Relaxed surfaces of Ba4InNbO8 (Cmmm)

Miller indices refer to the conventional cell with roughly a = 5.9 Å, b = 13.3 Å, c = 5.9 Å. A slab's termination, or an adsorbate's site, needn't be the most stable one. Unless it was free, the lattice is the bulk crystal's, which may come from another functional.

A (010) slab (8 Ba, 2 In, 2 Nb and 16 O atoms), relaxed in r2SCAN:
28
Lattice="5.8853 0 0 0 5.8993 0 0 0 26.7776" pbc="T T F"
O 0 0 7.916
Ba 2.943 0 8.119
Ba 0 2.95 8.112
O 2.943 2.95 8.059
In 0 0 10.041
O 1.538 1.55 10.039
O 4.347 1.55 10.039
Nb 2.943 2.95 10.029
O 1.538 4.349 10.039
O 4.347 4.349 10.039
Ba 2.943 0 12.016
Ba 0 2.95 12.003
O 2.943 2.95 12.084
O 0 0 12.195
O 2.943 0 14.583
O 0 2.95 14.693
Ba 0 0 14.761
Ba 2.943 2.95 14.775
In 2.943 0 16.736
O 1.405 1.55 16.738
O 4.481 1.55 16.738
Nb 0 2.95 16.748
O 1.405 4.349 16.738
O 4.481 4.349 16.738
Ba 0 0 18.658
O 0 2.95 18.719
Ba 2.943 2.95 18.665
O 2.943 0 18.862
